Relaxed structures from a DFT study of the reaction GeH4(g) → GeH3* + H* (dissociative adsorption; GeH3 goes to the P atom and H to the Ge atom) at the two atoms of one dimer (bare Ge and bare P) on clean Ge(001)-2×1

They can include metastable forms and reference structures, such as a clean host or a free molecule. Learned potentials proposed many of the starting structures, and made any amorphous part.

A slab (Ge111H32P, net moment 1 μB), relaxed in r2SCAN+rVV10 with the first 64 atoms held:
144
Lattice="16.001 0 0 0 16.001 0 0 0 22.5" pbc="T T F"
H 2 0.829 6
H 6 0.829 6
H 10.001 0.829 6
H 14.001 0.829 6
H 2 3.171 6
H 6 3.171 6
H 10.001 3.171 6
H 14.001 3.171 6
H 2 4.829 6
H 6 4.829 6
H 10.001 4.829 6
H 14.001 4.829 6
H 2 7.171 6
H 6 7.171 6
H 10.001 7.171 6
H 14.001 7.171 6
H 2 8.83 6
H 6 8.83 6
H 10.001 8.83 6
H 14.001 8.83 6
H 2 11.172 6
H 6 11.172 6
H 10.001 11.172 6
H 14.001 11.172 6
H 2 12.83 6
H 6 12.83 6
H 10.001 12.83 6
H 14.001 12.83 6
H 2 15.172 6
H 6 15.172 6
H 10.001 15.172 6
H 14.001 15.172 6
Ge 2 2 7
Ge 6 2 7
Ge 10.001 2 7
Ge 14.001 2 7
Ge 2 6 7
Ge 6 6 7
Ge 10.001 6 7
Ge 14.001 6 7
Ge 2 10.001 7
Ge 6 10.001 7
Ge 10.001 10.001 7
Ge 14.001 10.001 7
Ge 2 14.001 7
Ge 6 14.001 7
Ge 10.001 14.001 7
Ge 14.001 14.001 7
Ge 0 2 8.414
Ge 4 2 8.414
Ge 8.001 2 8.414
Ge 12.001 2 8.414
Ge 0 6 8.414
Ge 4 6 8.414
Ge 8.001 6 8.414
Ge 12.001 6 8.414
Ge 0 10.001 8.414
Ge 4 10.001 8.414
Ge 8.001 10.001 8.414
Ge 12.001 10.001 8.414
Ge 0 14.001 8.414
Ge 4 14.001 8.414
Ge 8.001 14.001 8.414
Ge 12.001 14.001 8.414
Ge 4.014 0 9.825
Ge 7.938 0 9.824
Ge 12.014 0 9.823
Ge 15.937 0 9.824
Ge 4.065 4.001 9.825
Ge 7.983 3.999 9.823
Ge 12.06 4 9.825
Ge 15.984 4.003 9.829
Ge 4.016 8 9.825
Ge 7.933 8.001 9.82
Ge 12.018 8 9.821
Ge 15.946 8.001 9.816
Ge 4.065 12 9.825
Ge 7.984 12.002 9.823
Ge 12.06 12 9.825
Ge 15.985 11.999 9.829
Ge 1.967 0 11.143
Ge 9.97 -0.001 11.142
Ge 2.033 4.002 11.144
Ge 10.028 3.991 11.145
Ge 1.97 8.001 11.144
Ge 9.971 8 11.134
Ge 2.033 12.001 11.144
Ge 10.028 12.011 11.146
Ge 5.971 0 11.33
Ge 13.969 0 11.33
Ge 6.032 4.001 11.334
Ge 14.023 4.005 11.337
Ge 5.97 8 11.33
Ge 13.984 8 11.313
Ge 6.032 11.999 11.334
Ge 14.023 11.996 11.337
Ge 2.001 2.001 12.531
Ge 9.999 1.993 12.534
Ge 2.003 6.002 12.536
Ge 9.98 6 12.509
Ge 2.003 10.001 12.533
Ge 9.981 10 12.507
Ge 2.001 14.002 12.534
Ge 10 14.008 12.537
Ge 6.005 1.999 12.794
Ge 14 2.001 12.792
Ge 6.013 6.005 12.794
Ge 14.006 6.018 12.789
Ge 6.013 9.995 12.796
Ge 14.006 9.982 12.791
Ge 6.005 14.002 12.793
Ge 14 14 12.791
Ge 0.088 1.869 14.126
Ge 8.091 1.862 14.134
Ge 3.914 2.129 14.126
Ge 11.914 2.144 14.127
Ge 3.921 5.872 14.127
Ge 11.88 5.968 14.075
Ge 0.09 6.133 14.132
Ge 8.106 6.141 14.132
Ge 0.091 9.865 14.132
Ge 8.107 9.858 14.13
Ge 11.88 10.036 14.075
Ge 3.919 10.129 14.126
Ge 3.916 13.872 14.128
Ge 11.915 13.859 14.129
Ge 0.087 14.129 14.127
Ge 8.09 14.136 14.135
Ge 3.014 0 14.913
Ge 11.018 0.001 14.93
Ge 0.986 4 14.912
Ge 8.99 4.004 14.88
Ge 3.02 8 14.914
Ge 0.986 11.999 14.912
Ge 8.99 11.995 14.88
P 11.249 8.001 15.071
Ge 0.622 -0.001 15.741
Ge 3.377 4.001 15.739
Ge 11.374 4.067 15.691
Ge 0.63 7.999 15.749
Ge 8.865 8 15.713
Ge 11.374 11.935 15.691
Ge 3.377 11.999 15.739
Ge 8.626 -0.001 15.754

A slab (Ge111H32P, net moment 1 μB), relaxed in r2SCAN+rVV10 with the first 64 atoms held:
144
Lattice="16.001 0 0 0 16.001 0 0 0 22.5" pbc="T T F"
H 2 0.829 6
H 6 0.829 6
H 10.001 0.829 6
H 14.001 0.829 6
H 2 3.171 6
H 6 3.171 6
H 10.001 3.171 6
H 14.001 3.171 6
H 2 4.829 6
H 6 4.829 6
H 10.001 4.829 6
H 14.001 4.829 6
H 2 7.171 6
H 6 7.171 6
H 10.001 7.171 6
H 14.001 7.171 6
H 2 8.83 6
H 6 8.83 6
H 10.001 8.83 6
H 14.001 8.83 6
H 2 11.172 6
H 6 11.172 6
H 10.001 11.172 6
H 14.001 11.172 6
H 2 12.83 6
H 6 12.83 6
H 10.001 12.83 6
H 14.001 12.83 6
H 2 15.172 6
H 6 15.172 6
H 10.001 15.172 6
H 14.001 15.172 6
Ge 2 2 7
Ge 6 2 7
Ge 10.001 2 7
Ge 14.001 2 7
Ge 2 6 7
Ge 6 6 7
Ge 10.001 6 7
Ge 14.001 6 7
Ge 2 10.001 7
Ge 6 10.001 7
Ge 10.001 10.001 7
Ge 14.001 10.001 7
Ge 2 14.001 7
Ge 6 14.001 7
Ge 10.001 14.001 7
Ge 14.001 14.001 7
Ge 0 2 8.414
Ge 4 2 8.414
Ge 8.001 2 8.414
Ge 12.001 2 8.414
Ge 0 6 8.414
Ge 4 6 8.414
Ge 8.001 6 8.414
Ge 12.001 6 8.414
Ge 0 10.001 8.414
Ge 4 10.001 8.414
Ge 8.001 10.001 8.414
Ge 12.001 10.001 8.414
Ge 0 14.001 8.414
Ge 4 14.001 8.414
Ge 8.001 14.001 8.414
Ge 12.001 14.001 8.414
Ge 4.064 0 9.825
Ge 7.992 0 9.828
Ge 12.051 0 9.831
Ge 15.985 0 9.828
Ge 4.016 4.001 9.827
Ge 7.94 3.998 9.822
Ge 12.02 3.998 9.817
Ge 15.939 4.003 9.827
Ge 4.059 8 9.826
Ge 7.974 8.001 9.815
Ge 12.047 8 9.822
Ge 15.992 8.001 9.82
Ge 4.016 11.999 9.827
Ge 7.94 12.004 9.822
Ge 12.021 12.002 9.817
Ge 15.938 11.999 9.827
Ge 2.032 0.001 11.146
Ge 1.97 4 11.147
Ge 9.98 3.967 11.13
Ge 10.008 8.001 11.14
Ge 1.97 12.001 11.147
Ge 9.98 12.032 11.13
Ge 10.026 0 11.172
Ge 2.029 8 11.15
Ge 6.032 0 11.329
Ge 14.023 0 11.333
Ge 5.976 3.998 11.335
Ge 13.967 4 11.335
Ge 6.027 8 11.332
Ge 14.027 8.001 11.31
Ge 5.976 12.003 11.335
Ge 13.967 12.002 11.335
Ge 2.002 2 12.537
Ge 1.999 5.999 12.537
Ge 9.974 5.974 12.475
Ge 1.999 10.002 12.538
Ge 9.974 10.026 12.477
Ge 2.002 14.001 12.535
Ge 10.002 2.002 12.553
Ge 10.002 13.998 12.55
Ge 6.006 1.997 12.795
Ge 13.999 2.002 12.797
Ge 5.999 6.004 12.799
Ge 14.02 6.018 12.785
Ge 6 9.998 12.797
Ge 14.019 9.984 12.784
Ge 6.007 14.004 12.797
Ge 13.999 14 12.799
Ge 11.872 6.089 14.04
Ge 11.872 9.916 14.04
Ge 3.916 1.872 14.129
Ge 11.912 1.888 14.136
Ge 0.088 2.126 14.128
Ge 8.09 2.123 14.138
Ge 8.116 5.824 14.098
Ge 0.093 5.87 14.142
Ge 3.91 6.131 14.137
Ge 3.911 9.876 14.135
Ge 0.092 10.127 14.141
Ge 8.115 10.176 14.099
Ge 0.089 13.87 14.129
Ge 8.092 13.876 14.137
Ge 3.916 14.134 14.13
Ge 11.911 14.116 14.135
Ge 8.933 8 14.829
Ge 9.001 0 14.897
Ge 3.013 3.998 14.92
Ge 0.992 7.998 14.925
Ge 3.014 12.008 14.919
Ge 0.988 15.998 14.916
Ge 10.993 3.997 14.963
Ge 10.992 12.007 14.965
P 11.231 8.002 15.325
Ge 3.377 0.003 15.744
Ge 11.37 0.002 15.734
Ge 0.623 3.991 15.749
Ge 0.622 12.005 15.749
Ge 8.609 3.993 15.762
Ge 3.377 8.004 15.75
Ge 8.608 12.006 15.764

A slab (Ge112H36P, net moment 1 μB), relaxed in r2SCAN+rVV10 with the first 64 atoms held:
149
Lattice="16.001 0 0 0 16.001 0 0 0 25" pbc="T T F"
H 2 0.829 6
H 6 0.829 6
H 10.001 0.829 6
H 14.001 0.829 6
H 2 3.171 6
H 6 3.171 6
H 10.001 3.171 6
H 14.001 3.171 6
H 2 4.829 6
H 6 4.829 6
H 10.001 4.829 6
H 14.001 4.829 6
H 2 7.171 6
H 6 7.171 6
H 10.001 7.171 6
H 14.001 7.171 6
H 2 8.83 6
H 6 8.83 6
H 10.001 8.83 6
H 14.001 8.83 6
H 2 11.172 6
H 6 11.172 6
H 10.001 11.172 6
H 14.001 11.172 6
H 2 12.83 6
H 6 12.83 6
H 10.001 12.83 6
H 14.001 12.83 6
H 2 15.172 6
H 6 15.172 6
H 10.001 15.172 6
H 14.001 15.172 6
Ge 2 2 7
Ge 6 2 7
Ge 10.001 2 7
Ge 14.001 2 7
Ge 2 6 7
Ge 6 6 7
Ge 10.001 6 7
Ge 14.001 6 7
Ge 2 10.001 7
Ge 6 10.001 7
Ge 10.001 10.001 7
Ge 14.001 10.001 7
Ge 2 14.001 7
Ge 6 14.001 7
Ge 10.001 14.001 7
Ge 14.001 14.001 7
Ge 0 2 8.414
Ge 4 2 8.414
Ge 8.001 2 8.414
Ge 12.001 2 8.414
Ge 0 6 8.414
Ge 4 6 8.414
Ge 8.001 6 8.414
Ge 12.001 6 8.414
Ge 0 10.001 8.414
Ge 4 10.001 8.414
Ge 8.001 10.001 8.414
Ge 12.001 10.001 8.414
Ge 0 14.001 8.414
Ge 4 14.001 8.414
Ge 8.001 14.001 8.414
Ge 12.001 14.001 8.414
Ge 4.066 0 9.826
Ge 7.994 0 9.83
Ge 12.045 -0.001 9.836
Ge 15.982 0 9.83
Ge 4.019 4.001 9.828
Ge 7.94 3.999 9.822
Ge 12.022 3.997 9.816
Ge 15.94 4.003 9.828
Ge 4.059 8 9.823
Ge 7.972 8 9.809
Ge 12.048 8 9.82
Ge 15.995 8.001 9.82
Ge 4.019 12 9.827
Ge 7.941 12.003 9.822
Ge 12.024 12.004 9.814
Ge 15.94 11.998 9.828
Ge 2.033 -0.001 11.144
Ge 1.972 3.999 11.147
Ge 9.983 3.967 11.127
Ge 10.006 8 11.128
Ge 1.973 12 11.147
Ge 9.985 12.035 11.122
Ge 10.022 0 11.185
Ge 2.032 8 11.151
Ge 6.035 -0.001 11.332
Ge 14.019 -0.001 11.336
Ge 5.978 3.997 11.338
Ge 13.967 3.998 11.334
Ge 6.027 7.999 11.326
Ge 14.028 8.001 11.306
Ge 5.978 12.003 11.336
Ge 13.968 12.003 11.335
Ge 2.004 1.999 12.535
Ge 2.005 5.999 12.538
Ge 9.987 5.976 12.462
Ge 2.007 10.001 12.539
Ge 9.992 10.028 12.456
Ge 2.004 14.001 12.535
Ge 10.004 2.01 12.562
Ge 10.004 13.99 12.56
Ge 6.015 1.997 12.8
Ge 13.997 2.003 12.8
Ge 6.009 6.006 12.796
Ge 14.02 6.019 12.781
Ge 6.009 9.994 12.792
Ge 14.022 9.982 12.78
Ge 6.014 14.003 12.802
Ge 13.997 13.998 12.803
Ge 11.873 6.091 14.03
Ge 11.874 9.917 14.028
Ge 3.92 1.869 14.126
Ge 11.911 1.905 14.138
Ge 0.09 2.126 14.126
Ge 8.137 5.814 14.087
Ge 0.092 5.864 14.138
Ge 3.919 6.127 14.138
Ge 3.921 9.876 14.138
Ge 0.093 10.131 14.137
Ge 8.139 10.189 14.072
Ge 0.09 13.869 14.128
Ge 3.919 14.134 14.126
Ge 11.909 14.099 14.138
Ge 8.095 2.13 14.152
Ge 8.097 13.867 14.153
Ge 8.961 8.004 14.819
Ge 9.003 -0.001 14.896
Ge 3.02 3.995 14.919
Ge 0.981 7.996 14.912
Ge 3.022 12.008 14.921
Ge 0.989 15.998 14.913
Ge 11.017 4.01 15.013
Ge 11.017 11.994 15.019
P 11.275 8.004 15.335
Ge 3.377 0.001 15.74
Ge 11.37 0.002 15.722
Ge 0.628 3.989 15.748
Ge 3.36 8.001 15.741
Ge 0.629 12.004 15.749
Ge 8.614 4.009 15.782
Ge 8.612 11.983 15.778
H 8.436 8.045 16.868
H 6.27 9.22 16.854
H 6.371 6.717 17.087
Ge 6.994 8.043 17.482
H 7.145 8.189 18.986

A slab (Ge112H36P, net moment 1 μB), relaxed in r2SCAN+rVV10 with the first 64 atoms held:
149
Lattice="16.001 0 0 0 16.001 0 0 0 25" pbc="T T F"
H 2 0.829 6
H 6 0.829 6
H 10.001 0.829 6
H 14.001 0.829 6
H 2 3.171 6
H 6 3.171 6
H 10.001 3.171 6
H 14.001 3.171 6
H 2 4.829 6
H 6 4.829 6
H 10.001 4.829 6
H 14.001 4.829 6
H 2 7.171 6
H 6 7.171 6
H 10.001 7.171 6
H 14.001 7.171 6
H 2 8.83 6
H 6 8.83 6
H 10.001 8.83 6
H 14.001 8.83 6
H 2 11.172 6
H 6 11.172 6
H 10.001 11.172 6
H 14.001 11.172 6
H 2 12.83 6
H 6 12.83 6
H 10.001 12.83 6
H 14.001 12.83 6
H 2 15.172 6
H 6 15.172 6
H 10.001 15.172 6
H 14.001 15.172 6
Ge 2 2 7
Ge 6 2 7
Ge 10.001 2 7
Ge 14.001 2 7
Ge 2 6 7
Ge 6 6 7
Ge 10.001 6 7
Ge 14.001 6 7
Ge 2 10.001 7
Ge 6 10.001 7
Ge 10.001 10.001 7
Ge 14.001 10.001 7
Ge 2 14.001 7
Ge 6 14.001 7
Ge 10.001 14.001 7
Ge 14.001 14.001 7
Ge 0 2 8.414
Ge 4 2 8.414
Ge 8.001 2 8.414
Ge 12.001 2 8.414
Ge 0 6 8.414
Ge 4 6 8.414
Ge 8.001 6 8.414
Ge 12.001 6 8.414
Ge 0 10.001 8.414
Ge 4 10.001 8.414
Ge 8.001 10.001 8.414
Ge 12.001 10.001 8.414
Ge 0 14.001 8.414
Ge 4 14.001 8.414
Ge 8.001 14.001 8.414
Ge 12.001 14.001 8.414
Ge 4.065 -0.001 9.825
Ge 7.993 0 9.829
Ge 12.048 0 9.834
Ge 15.984 0 9.829
Ge 4.017 4.001 9.827
Ge 7.94 3.998 9.822
Ge 12.021 3.997 9.815
Ge 15.938 4.002 9.826
Ge 4.06 8 9.824
Ge 7.974 8.001 9.814
Ge 12.047 8 9.821
Ge 15.993 8.001 9.82
Ge 4.018 11.999 9.828
Ge 7.94 12.003 9.823
Ge 12.021 12.003 9.816
Ge 15.94 11.999 9.827
Ge 1.969 3.998 11.146
Ge 9.981 3.963 11.126
Ge 2.032 8.001 11.15
Ge 10.009 8.001 11.137
Ge 1.971 11.999 11.147
Ge 9.981 12.034 11.128
Ge 2.033 15.998 11.145
Ge 10.023 15.999 11.178
Ge 14.021 0 11.334
Ge 5.976 3.997 11.336
Ge 13.966 3.998 11.333
Ge 6.029 8 11.33
Ge 14.027 8.001 11.308
Ge 5.976 12.002 11.337
Ge 13.967 12.004 11.333
Ge 6.034 15.999 11.331
Ge 2.001 1.997 12.535
Ge 2 5.998 12.536
Ge 9.982 5.971 12.465
Ge 2.003 10 12.54
Ge 9.983 10.028 12.471
Ge 2.005 13.998 12.537
Ge 10.001 2.003 12.556
Ge 10.002 13.995 12.556
Ge 6.009 1.996 12.797
Ge 13.996 2.002 12.798
Ge 6.003 6.005 12.797
Ge 14.018 6.015 12.78
Ge 6.004 9.994 12.798
Ge 14.02 9.985 12.779
Ge 6.011 14.002 12.801
Ge 14 13.998 12.8
Ge 11.874 6.084 14.034
Ge 11.877 9.92 14.036
Ge 3.918 1.867 14.127
Ge 11.91 1.892 14.137
Ge 0.087 2.124 14.127
Ge 8.092 2.123 14.145
Ge 8.125 5.818 14.088
Ge 0.088 5.864 14.136
Ge 3.913 6.128 14.136
Ge 3.914 9.871 14.14
Ge 0.089 10.13 14.138
Ge 8.123 10.181 14.094
Ge 0.091 13.866 14.129
Ge 8.094 13.87 14.148
Ge 3.918 14.13 14.131
Ge 11.912 14.111 14.137
Ge 8.955 7.998 14.782
Ge 3.016 3.995 14.915
Ge 0.976 7.996 14.913
Ge 3.017 12.003 14.923
Ge 0.988 15.997 14.915
Ge 9.002 15.999 14.902
Ge 10.997 4 14.975
Ge 11.003 12.004 14.979
P 11.242 8.001 15.318
Ge 3.377 0 15.744
Ge 11.371 0.002 15.734
Ge 0.623 3.99 15.746
Ge 3.356 7.997 15.743
Ge 8.608 4.002 15.77
Ge 0.624 12.002 15.751
Ge 8.615 11.996 15.775
H 6.12 9.722 16.7
H 6.447 7.26 16.807
Ge 6.65 8.576 17.551
H 8.147 8.784 17.777
H 5.924 8.533 18.886
